Relaxed structures from a DFT study of Ru(tmm)(CO)3 adsorbed on Ru(0001) precovered with 5.0 O per nm²

They can include metastable forms and reference structures, such as a clean host or a free molecule. Learned potentials proposed many of the starting structures, and made any amorphous part.

A slab (C7H6O11Ru101), relaxed in rev-vdW-DF2 with the first 50 atoms held:
125
Lattice="13.5531 0 0 -6.7765 11.7373 0 0 0 27.5" pbc="T T F"
Ru 0 1.565 6
Ru 2.711 1.565 6
Ru 5.421 1.565 6
Ru 8.132 1.565 6
Ru 10.842 1.565 6
Ru -1.355 3.912 6
Ru 1.355 3.912 6
Ru 4.066 3.912 6
Ru 6.777 3.912 6
Ru 9.487 3.912 6
Ru -2.711 6.26 6
Ru 0 6.26 6
Ru 2.711 6.26 6
Ru 5.421 6.26 6
Ru 8.132 6.26 6
Ru -4.066 8.607 6
Ru -1.355 8.607 6
Ru 1.355 8.607 6
Ru 4.066 8.607 6
Ru 6.776 8.607 6
Ru -5.421 10.955 6
Ru -2.711 10.955 6
Ru 0 10.955 6
Ru 2.711 10.955 6
Ru 5.421 10.955 6
Ru 1.355 0.782 8.138
Ru 4.066 0.782 8.138
Ru 6.777 0.782 8.138
Ru 9.487 0.782 8.138
Ru 12.198 0.782 8.138
Ru 0 3.13 8.138
Ru 2.711 3.13 8.138
Ru 5.421 3.13 8.138
Ru 8.132 3.13 8.138
Ru 10.843 3.13 8.138
Ru -1.355 5.477 8.138
Ru 1.355 5.477 8.138
Ru 4.066 5.477 8.138
Ru 6.777 5.477 8.138
Ru 9.487 5.477 8.138
Ru -2.711 7.825 8.138
Ru 0 7.825 8.138
Ru 2.711 7.825 8.138
Ru 5.421 7.825 8.138
Ru 8.132 7.825 8.138
Ru -4.066 10.172 8.138
Ru -1.355 10.172 8.138
Ru 1.355 10.172 8.138
Ru 4.066 10.172 8.138
Ru 6.777 10.172 8.138
Ru 2.713 1.556 10.213
Ru 0.001 1.577 10.261
Ru 5.426 1.586 10.254
Ru 8.155 1.559 10.292
Ru 10.835 1.567 10.264
Ru -1.364 3.923 10.269
Ru 1.385 3.883 10.301
Ru 4.051 3.878 10.288
Ru 6.774 3.926 10.259
Ru 9.497 3.899 10.312
Ru -2.695 6.262 10.311
Ru -0.001 6.262 10.275
Ru 2.707 6.257 10.276
Ru 5.432 6.252 10.293
Ru 8.123 6.267 10.269
Ru -4.071 8.627 10.278
Ru -1.342 8.588 10.298
Ru 1.353 8.609 10.253
Ru 4.062 8.605 10.277
Ru 6.79 8.591 10.296
Ru 0.025 10.943 10.264
Ru 2.711 10.948 10.265
Ru 5.414 10.947 10.271
Ru -5.403 10.955 10.28
Ru -2.734 10.957 10.284
Ru 6.79 0.761 12.296
Ru 12.227 0.767 12.348
Ru 4.048 5.496 12.319
Ru 5.373 7.824 12.335
Ru -1.298 10.179 12.328
Ru 6.714 10.155 12.349
Ru 1.273 0.811 12.364
Ru 4.156 0.821 12.356
Ru 0.046 3.101 12.373
Ru 5.401 3.094 12.374
Ru 8.162 3.076 12.381
Ru 1.409 5.44 12.372
Ru 9.539 5.445 12.391
Ru 6.76 5.507 12.444
Ru -2.669 7.828 12.386
Ru -0.031 7.823 12.441
Ru 2.807 7.766 12.4
Ru 4.13 10.122 12.38
Ru 1.348 10.191 12.422
Ru 9.462 0.812 12.454
Ru 2.715 3.107 12.512
Ru 10.798 3.156 12.463
Ru -1.4 5.512 12.458
Ru 8.125 7.827 12.453
Ru -4.058 10.257 12.544
O 10.912 1.536 13.632
O 6.748 3.821 13.605
O -1.283 3.879 13.625
O 0.063 6.218 13.629
O 8.197 6.214 13.645
O 1.423 8.569 13.585
O 2.786 10.915 13.604
O -3.988 8.59 13.659
C -5.703 11.292 14.007
C -2.436 11.291 13.988
O -1.51 10.605 14.455
O 6.939 10.604 14.489
Ru 2.714 0.561 14.649
C 2.745 3.842 14.572
H 3.657 4.438 14.741
H 1.863 4.471 14.768
H 0.571 2.343 15.449
H 4.884 2.296 15.463
C 2.732 2.657 15.457
C 1.523 2.012 15.874
C 3.923 1.985 15.883
C -4.067 11.143 16.16
H 1.463 1.614 16.889
H 3.967 1.59 16.899
O -4.068 10.394 17.031

A slab (C7H6O11Ru101), relaxed in rev-vdW-DF2 with the first 50 atoms held:
125
Lattice="13.5531 0 0 -6.7765 11.7373 0 0 0 27.5" pbc="T T F"
Ru 0 1.565 6
Ru 2.711 1.565 6
Ru 5.421 1.565 6
Ru 8.132 1.565 6
Ru 10.842 1.565 6
Ru -1.355 3.912 6
Ru 1.355 3.912 6
Ru 4.066 3.912 6
Ru 6.777 3.912 6
Ru 9.487 3.912 6
Ru -2.711 6.26 6
Ru 0 6.26 6
Ru 2.711 6.26 6
Ru 5.421 6.26 6
Ru 8.132 6.26 6
Ru -4.066 8.607 6
Ru -1.355 8.607 6
Ru 1.355 8.607 6
Ru 4.066 8.607 6
Ru 6.776 8.607 6
Ru -5.421 10.955 6
Ru -2.711 10.955 6
Ru 0 10.955 6
Ru 2.711 10.955 6
Ru 5.421 10.955 6
Ru 1.355 0.782 8.138
Ru 4.066 0.782 8.138
Ru 6.777 0.782 8.138
Ru 9.487 0.782 8.138
Ru 12.198 0.782 8.138
Ru 0 3.13 8.138
Ru 2.711 3.13 8.138
Ru 5.421 3.13 8.138
Ru 8.132 3.13 8.138
Ru 10.843 3.13 8.138
Ru -1.355 5.477 8.138
Ru 1.355 5.477 8.138
Ru 4.066 5.477 8.138
Ru 6.777 5.477 8.138
Ru 9.487 5.477 8.138
Ru -2.711 7.825 8.138
Ru 0 7.825 8.138
Ru 2.711 7.825 8.138
Ru 5.421 7.825 8.138
Ru 8.132 7.825 8.138
Ru -4.066 10.172 8.138
Ru -1.355 10.172 8.138
Ru 1.355 10.172 8.138
Ru 4.066 10.172 8.138
Ru 6.777 10.172 8.138
Ru 2.712 1.572 10.196
Ru -0.002 1.568 10.278
Ru 5.426 1.566 10.273
Ru 8.143 1.553 10.258
Ru 10.841 1.557 10.26
Ru -1.356 3.918 10.255
Ru 1.37 3.881 10.287
Ru 4.052 3.882 10.275
Ru 6.78 3.928 10.263
Ru 9.489 3.892 10.343
Ru -2.701 6.263 10.307
Ru -0.009 6.267 10.301
Ru 2.713 6.291 10.283
Ru 5.439 6.263 10.305
Ru 8.126 6.269 10.263
Ru -4.07 8.619 10.262
Ru -1.341 8.601 10.31
Ru 1.372 8.59 10.253
Ru 4.062 8.593 10.252
Ru 6.782 8.592 10.321
Ru -5.405 10.972 10.271
Ru -2.72 10.968 10.275
Ru 0.01 10.951 10.271
Ru 2.718 10.962 10.314
Ru 5.423 10.954 10.269
Ru 4.052 5.449 12.327
Ru 1.397 5.457 12.33
Ru 6.785 0.739 12.357
Ru 9.495 0.724 12.446
Ru 12.202 0.74 12.361
Ru 1.314 0.808 12.377
Ru 4.119 0.806 12.377
Ru 0.03 3.132 12.367
Ru 5.403 3.128 12.356
Ru 8.134 3.107 12.446
Ru 9.512 5.439 12.397
Ru -1.362 5.566 12.409
Ru -2.609 7.797 12.407
Ru -0.062 7.783 12.41
Ru 2.732 7.807 12.431
Ru 5.452 7.811 12.394
Ru -4.056 10.191 12.358
Ru -1.342 10.219 12.351
Ru 1.344 10.205 12.372
Ru 4.098 10.207 12.375
Ru 6.784 10.203 12.351
Ru 2.717 3.16 12.466
Ru 10.835 3.178 12.459
Ru 6.76 5.526 12.451
Ru 8.103 7.821 12.456
O 10.919 1.525 13.64
O 6.677 3.897 13.638
O -1.254 3.991 13.624
O -3.974 8.645 13.59
O 1.277 8.63 13.591
O 4.151 8.657 13.629
O 8.078 1.483 13.661
O 8.201 6.226 13.671
C 1.098 0.002 14.188
C 2.715 4.5 14.168
C -2.458 11.73 14.184
H 1.811 5.165 14.357
H 3.622 5.158 14.358
Ru 2.711 1.247 14.652
O -1.731 10.887 14.66
O 7.153 10.892 14.663
C 2.711 3.424 15.2
H 0.546 3.097 15.259
H 4.876 3.093 15.267
C 1.509 2.818 15.697
C 3.911 2.817 15.702
C 2.715 0.241 16.278
H 1.473 2.554 16.755
H 3.943 2.554 16.76
O -4.058 11.345 17.235

A slab (C7H6O11Ru101), relaxed in rev-vdW-DF2 with the first 50 atoms held:
125
Lattice="13.5531 0 0 -6.7765 11.7373 0 0 0 27.5" pbc="T T F"
Ru 0 1.565 6
Ru 2.711 1.565 6
Ru 5.421 1.565 6
Ru 8.132 1.565 6
Ru 10.842 1.565 6
Ru -1.355 3.912 6
Ru 1.355 3.912 6
Ru 4.066 3.912 6
Ru 6.777 3.912 6
Ru 9.487 3.912 6
Ru -2.711 6.26 6
Ru 0 6.26 6
Ru 2.711 6.26 6
Ru 5.421 6.26 6
Ru 8.132 6.26 6
Ru -4.066 8.607 6
Ru -1.355 8.607 6
Ru 1.355 8.607 6
Ru 4.066 8.607 6
Ru 6.776 8.607 6
Ru -5.421 10.955 6
Ru -2.711 10.955 6
Ru 0 10.955 6
Ru 2.711 10.955 6
Ru 5.421 10.955 6
Ru 1.355 0.782 8.138
Ru 4.066 0.782 8.138
Ru 6.777 0.782 8.138
Ru 9.487 0.782 8.138
Ru 12.198 0.782 8.138
Ru 0 3.13 8.138
Ru 2.711 3.13 8.138
Ru 5.421 3.13 8.138
Ru 8.132 3.13 8.138
Ru 10.843 3.13 8.138
Ru -1.355 5.477 8.138
Ru 1.355 5.477 8.138
Ru 4.066 5.477 8.138
Ru 6.777 5.477 8.138
Ru 9.487 5.477 8.138
Ru -2.711 7.825 8.138
Ru 0 7.825 8.138
Ru 2.711 7.825 8.138
Ru 5.421 7.825 8.138
Ru 8.132 7.825 8.138
Ru -4.066 10.172 8.138
Ru -1.355 10.172 8.138
Ru 1.355 10.172 8.138
Ru 4.066 10.172 8.138
Ru 6.777 10.172 8.138
Ru 2.707 1.557 10.209
Ru 4.074 8.608 10.246
Ru -0.004 1.575 10.26
Ru 5.425 1.583 10.251
Ru 8.154 1.558 10.294
Ru 10.832 1.567 10.262
Ru -1.366 3.928 10.268
Ru 1.385 3.893 10.304
Ru 4.052 3.87 10.286
Ru 6.777 3.924 10.256
Ru 9.497 3.899 10.316
Ru -2.693 6.261 10.316
Ru 0.003 6.255 10.259
Ru 2.712 6.252 10.274
Ru 5.437 6.254 10.311
Ru 8.121 6.269 10.268
Ru -4.07 8.629 10.278
Ru -1.342 8.593 10.287
Ru 1.354 8.602 10.292
Ru 6.787 8.589 10.307
Ru 0.015 10.944 10.254
Ru 5.399 10.938 10.286
Ru -5.395 10.961 10.279
Ru -2.728 10.953 10.287
Ru 2.724 10.956 10.262
Ru 4.142 0.826 12.349
Ru 6.782 0.774 12.288
Ru 4.05 5.429 12.321
Ru -1.274 10.158 12.343
Ru 6.745 10.187 12.342
Ru 1.26 0.818 12.358
Ru 9.455 0.826 12.449
Ru 12.209 0.756 12.35
Ru 0.042 3.113 12.375
Ru 5.411 3.093 12.364
Ru 8.165 3.071 12.385
Ru 9.541 5.447 12.398
Ru 1.421 5.482 12.366
Ru -2.678 7.829 12.376
Ru 2.721 7.78 12.37
Ru 5.46 7.786 12.388
Ru 0.027 7.899 12.387
Ru 1.299 10.141 12.373
Ru 4.083 10.143 12.424
Ru 2.705 3.112 12.505
Ru 10.808 3.163 12.479
Ru -1.409 5.512 12.459
Ru 6.765 5.516 12.455
Ru 8.106 7.818 12.461
Ru -4.051 10.269 12.541
O 10.915 1.529 13.646
O 6.756 3.827 13.604
O -1.258 3.888 13.645
O 0.074 6.334 13.591
O 4.095 8.5 13.627
O -3.998 8.591 13.642
O 2.619 10.919 13.601
O 8.21 6.208 13.666
C -2.483 11.277 13.967
C -5.733 11.362 14.034
C 2.836 3.92 14.528
O -1.557 10.611 14.466
O 6.924 10.643 14.49
Ru 2.699 0.621 14.64
H 3.764 4.503 14.685
H 1.969 4.564 14.744
H 4.958 2.3 15.371
C 2.82 2.735 15.415
H 0.65 2.488 15.465
C 3.997 2.027 15.816
C 1.601 2.13 15.869
C -4.089 11.23 16.173
H 4.052 1.64 16.835
H 1.554 1.756 16.893
O -4.101 10.505 17.062

A slab (C7H6O11Ru101), relaxed in rev-vdW-DF2 with the first 50 atoms held:
125
Lattice="13.5531 0 0 -6.7765 11.7373 0 0 0 27.5" pbc="T T F"
Ru 0 1.565 6
Ru 2.711 1.565 6
Ru 5.421 1.565 6
Ru 8.132 1.565 6
Ru 10.842 1.565 6
Ru -1.355 3.912 6
Ru 1.355 3.912 6
Ru 4.066 3.912 6
Ru 6.777 3.912 6
Ru 9.487 3.912 6
Ru -2.711 6.26 6
Ru 0 6.26 6
Ru 2.711 6.26 6
Ru 5.421 6.26 6
Ru 8.132 6.26 6
Ru -4.066 8.607 6
Ru -1.355 8.607 6
Ru 1.355 8.607 6
Ru 4.066 8.607 6
Ru 6.776 8.607 6
Ru -5.421 10.955 6
Ru -2.711 10.955 6
Ru 0 10.955 6
Ru 2.711 10.955 6
Ru 5.421 10.955 6
Ru 1.355 0.782 8.138
Ru 4.066 0.782 8.138
Ru 6.777 0.782 8.138
Ru 9.487 0.782 8.138
Ru 12.198 0.782 8.138
Ru 0 3.13 8.138
Ru 2.711 3.13 8.138
Ru 5.421 3.13 8.138
Ru 8.132 3.13 8.138
Ru 10.843 3.13 8.138
Ru -1.355 5.477 8.138
Ru 1.355 5.477 8.138
Ru 4.066 5.477 8.138
Ru 6.777 5.477 8.138
Ru 9.487 5.477 8.138
Ru -2.711 7.825 8.138
Ru 0 7.825 8.138
Ru 2.711 7.825 8.138
Ru 5.421 7.825 8.138
Ru 8.132 7.825 8.138
Ru -4.066 10.172 8.138
Ru -1.355 10.172 8.138
Ru 1.355 10.172 8.138
Ru 4.066 10.172 8.138
Ru 6.777 10.172 8.138
Ru 0.006 1.562 10.241
Ru 8.145 6.247 10.244
Ru -2.713 10.961 10.234
Ru 2.719 1.541 10.31
Ru 5.419 1.548 10.268
Ru 10.85 1.543 10.297
Ru 8.13 1.557 10.257
Ru -1.332 3.919 10.294
Ru 1.342 3.922 10.296
Ru 4.077 3.923 10.28
Ru 6.776 3.919 10.298
Ru 9.486 3.934 10.302
Ru -2.715 6.249 10.259
Ru 0.003 6.243 10.291
Ru 2.708 6.276 10.256
Ru 5.428 6.255 10.304
Ru -4.063 8.61 10.308
Ru -1.362 8.618 10.284
Ru 1.379 8.598 10.282
Ru 4.055 8.602 10.258
Ru 6.781 8.594 10.282
Ru -5.404 10.959 10.29
Ru -0.011 10.974 10.306
Ru 2.726 10.961 10.287
Ru 5.412 10.963 10.298
Ru 2.726 3.11 12.315
Ru 10.842 3.147 12.32
Ru 0.022 7.888 12.321
Ru 1.3 10.147 12.327
Ru 6.842 10.14 12.326
Ru 9.578 0.742 12.405
Ru 12.129 0.736 12.406
Ru 1.392 0.764 12.382
Ru 4.022 0.797 12.447
Ru 6.795 0.772 12.44
Ru 0.01 3.215 12.401
Ru 5.402 3.219 12.4
Ru 8.171 3.166 12.375
Ru -1.267 5.429 12.409
Ru 1.294 5.432 12.408
Ru 4.138 5.412 12.4
Ru 6.706 5.441 12.401
Ru 9.479 5.426 12.44
Ru -2.679 7.845 12.379
Ru 2.665 7.848 12.445
Ru 5.453 7.837 12.377
Ru 8.1 7.91 12.398
Ru -4.127 10.119 12.407
Ru -1.282 10.099 12.406
Ru 4.072 10.258 12.409
O -0.014 1.572 13.546
O 8.25 1.593 13.596
O 5.406 1.661 13.625
O 2.715 6.154 13.586
O -2.624 6.274 13.585
O 8.044 6.31 13.587
O 4.119 8.671 13.592
O -2.702 10.835 13.591
H 4.055 5.026 15.535
H 4.981 3.417 15.556
O 8.731 3.954 15.705
O 6.405 8.023 15.694
C 4.694 4.329 16.082
C 7.862 4.491 16.242
C 6.425 7 16.228
Ru 6.405 5.329 17.17
C 4.616 4.304 17.514
H 3.743 6.3 17.622
H 5.898 2.549 17.675
C 4.383 5.578 18.132
C 5.591 3.476 18.161
C 7.444 5.938 18.663
H 5.662 3.493 19.249
H 4.42 5.653 19.219
O 8.037 6.287 19.587
